Relaxed structures: Cccm SrGa2Te4(010) on R-3m RbLaO2(0001)

1 cell of SrGa2Te4(010) on 6 of RbLaO2(0001), with [100] along [1-100]; the film is strained by −4.1% and −4.7% in the plane and +3.3% along its normal. The learned potential PET-MAD placed the film on the substrate, for up to three pairs of terminations. DFT then relaxed up to 6 Å on each side of the interface, with the rest of the substrate held and the rest of the film rigid, and the same atoms of each slab alone.

The interface (16 Ga, 18 La, 36 O, 18 Rb, 8 Sr and 32 Te atoms), relaxed in r2SCAN+rVV10:
128
Lattice="-5.5835 -3.2237 0 5.5835 -9.671 0 0 0 56" pbc="T T F"
Rb 1.665 -9.785 6.553
Rb -0.196 -6.561 6.553
Rb -2.057 -3.338 6.553
O 3.605 -10.812 8.322
O 1.744 -7.588 8.322
O -0.117 -4.365 8.322
O 0.052 -10.715 8.514
O -1.809 -7.491 8.514
O -3.67 -4.267 8.514
La 3.72 -8.594 9.448
La 1.859 -5.37 9.448
La -0.002 -2.147 9.448
La 1.842 -11.828 9.681
La -0.02 -8.604 9.681
La -1.881 -5.38 9.681
O 3.656 -6.487 10.74
O 1.795 -3.263 10.74
O -0.067 -0.04 10.74
O 1.901 -9.647 10.823
O 0.04 -6.423 10.823
O -1.821 -3.199 10.823
Rb 0 -10.745 12.794
Rb -1.861 -7.522 12.794
Rb 1.861 -7.522 12.794
Rb -3.722 -4.298 12.794
Rb 0 -4.298 12.794
Rb -1.861 -1.075 12.794
O 0 -8.596 14.847
O 3.722 -8.596 14.847
O -1.861 -5.373 14.847
O 1.861 -5.373 14.847
O -3.722 -2.149 14.847
O 0 -2.149 14.847
La 1.861 -9.671 16.039
La 0 -6.447 16.039
La 3.722 -6.447 16.039
La -1.861 -3.224 16.039
La 1.861 -3.224 16.039
La 0 0 16.039
O 0 -10.745 17.23
O -1.861 -7.522 17.23
O 1.861 -7.522 17.23
O -3.722 -4.298 17.23
O 0 -4.298 17.23
O -1.861 -1.075 17.23
Rb 0 -8.596 19.284
Rb 3.722 -8.596 19.284
Rb -1.861 -5.373 19.284
Rb 1.861 -5.373 19.284
Rb -3.722 -2.149 19.284
Rb 0 -2.149 19.284
O 5.558 -9.662 21.344
O 1.889 -9.646 21.346
O 3.686 -6.463 21.305
O 1.854 -3.238 21.32
O 0.038 -6.453 21.365
O -1.813 -3.195 21.364
La 0.03 -10.748 22.49
La -1.871 -7.488 22.493
La 1.87 -7.536 22.511
La -3.705 -4.309 22.54
La 3.723 -10.739 22.584
La 0.02 -4.265 22.57
O -1.777 -5.332 23.632
O -3.714 -2.212 23.625
O -0.048 -2.108 23.663
O -0.248 -8.643 23.814
O 3.81 -8.345 23.825
O 2.023 -5.555 23.819
Sr -1.868 -9.638 25.353
Rb -0.005 -6.429 25.72
Rb -5.427 -3.261 25.7
Rb -1.823 -3.181 25.697
Te 2.166 -9.549 26.87
Te -3.529 -6.417 26.945
Te -1.651 -9.428 28.907
Ga 0.794 -10.352 29.013
Ga 3.501 -8.77 29.058
Ga -2.128 -5.584 29.087
Ga 0.73 -3.93 29.149
Te 0.326 -6.493 29.212
Te -5.234 -3.252 29.197
Te -1.697 -3 29.197
Te 2.122 -9.526 31.156
Te -3.489 -6.361 31.224
Sr -0.684 -7.943 32.111
Sr -3.477 -3.106 32.109
Te -0.658 -11.152 33.033
Te -0.715 -4.731 33.033
Ga 3.512 -8.74 35.074
Te -2.455 -8.087 35.129
Te 1.088 -7.795 35.129
Te -4.495 -4.573 35.128
Ga 0.704 -3.922 35.07
Te -2.457 -1.642 35.126
Ga 0.703 -10.367 35.177
Ga -2.07 -5.515 35.18
Te -0.711 -11.177 37.217
Te -0.654 -4.704 37.219
Sr 2.108 -6.331 38.145
Sr -0.685 -1.494 38.142
Te 2.134 -9.54 39.066
Te -3.507 -6.343 39.066
Ga 0.72 -10.352 41.107
Ga -2.087 -5.534 41.103
Te -1.704 -9.406 41.162
Ga 3.494 -8.755 41.21
Te 0.337 -6.476 41.162
Ga 0.722 -3.903 41.214
Te -5.249 -3.254 41.159
Te -1.703 -2.961 41.161
Te 2.081 -9.565 43.251
Te -3.446 -6.316 43.252
Sr -0.684 -7.943 44.178
Sr -3.477 -3.106 44.176
Te -0.709 -11.185 45.078
Te -0.657 -4.7 45.081
Te -4.387 -4.596 47.04
Te -2.559 -1.623 47.038
Ga 3.428 -8.686 47.125
Ga 0.795 -3.98 47.127
Ga 0.584 -10.342 47.241
Te -2.385 -8.098 47.212
Te 1.025 -7.793 47.204
Ga -1.947 -5.545 47.242
Te -0.829 -11.162 49.322
Te -0.532 -4.728 49.323
Sr -0.683 -1.497 49.513

The strained slab of Cccm SrGa2Te4(010) alone (16 Ga, 8 Sr and 32 Te atoms), relaxed in r2SCAN+rVV10:
56
Lattice="-5.5835 -3.2237 0 5.5835 -9.671 0 0 0 35.84" pbc="T T F"
Sr 2.109 -6.319 6.491
Te 2.248 -9.546 6.72
Te -3.61 -6.316 6.721
Ga 0.827 -10.365 8.789
Ga -2.19 -5.496 8.79
Te -5.187 -3.243 8.833
Te -1.76 -2.947 8.835
Ga 3.576 -8.805 8.916
Ga 0.645 -3.832 8.917
Te -1.614 -9.427 9.007
Te 0.252 -6.434 9.009
Te 2.124 -9.534 10.954
Te -3.487 -6.327 10.955
Sr -0.683 -7.93 11.889
Sr -3.475 -3.094 11.886
Te -0.656 -11.139 12.81
Te -0.713 -4.718 12.81
Ga 0.706 -3.909 14.847
Ga 3.514 -8.728 14.851
Te -2.453 -8.075 14.906
Te 1.089 -7.782 14.906
Te -4.494 -4.561 14.905
Te -2.456 -1.629 14.903
Ga 0.704 -10.355 14.955
Ga -2.069 -5.502 14.958
Te -0.709 -11.164 16.995
Te -0.653 -4.692 16.996
Sr 2.109 -6.318 17.922
Sr -0.684 -1.482 17.92
Te 2.136 -9.527 18.843
Te -3.505 -6.33 18.844
Ga 0.722 -10.339 20.884
Te -1.703 -9.394 20.94
Te 0.339 -6.463 20.939
Ga -2.086 -5.521 20.881
Te -5.248 -3.241 20.936
Te -1.702 -2.949 20.939
Ga 3.496 -8.743 20.988
Ga 0.723 -3.891 20.991
Te 2.083 -9.552 23.028
Te -3.445 -6.304 23.03
Sr -0.683 -7.93 23.955
Sr -3.475 -3.094 23.953
Te -0.708 -11.172 24.855
Te -0.655 -4.687 24.858
Te -4.386 -4.583 26.817
Te -2.557 -1.611 26.815
Ga 3.429 -8.673 26.902
Ga 0.796 -3.967 26.904
Ga 0.585 -10.33 27.018
Te -2.383 -8.085 26.989
Te 1.026 -7.78 26.982
Ga -1.946 -5.533 27.02
Te -0.828 -11.15 29.1
Te -0.531 -4.716 29.101
Sr -0.682 -1.484 29.291
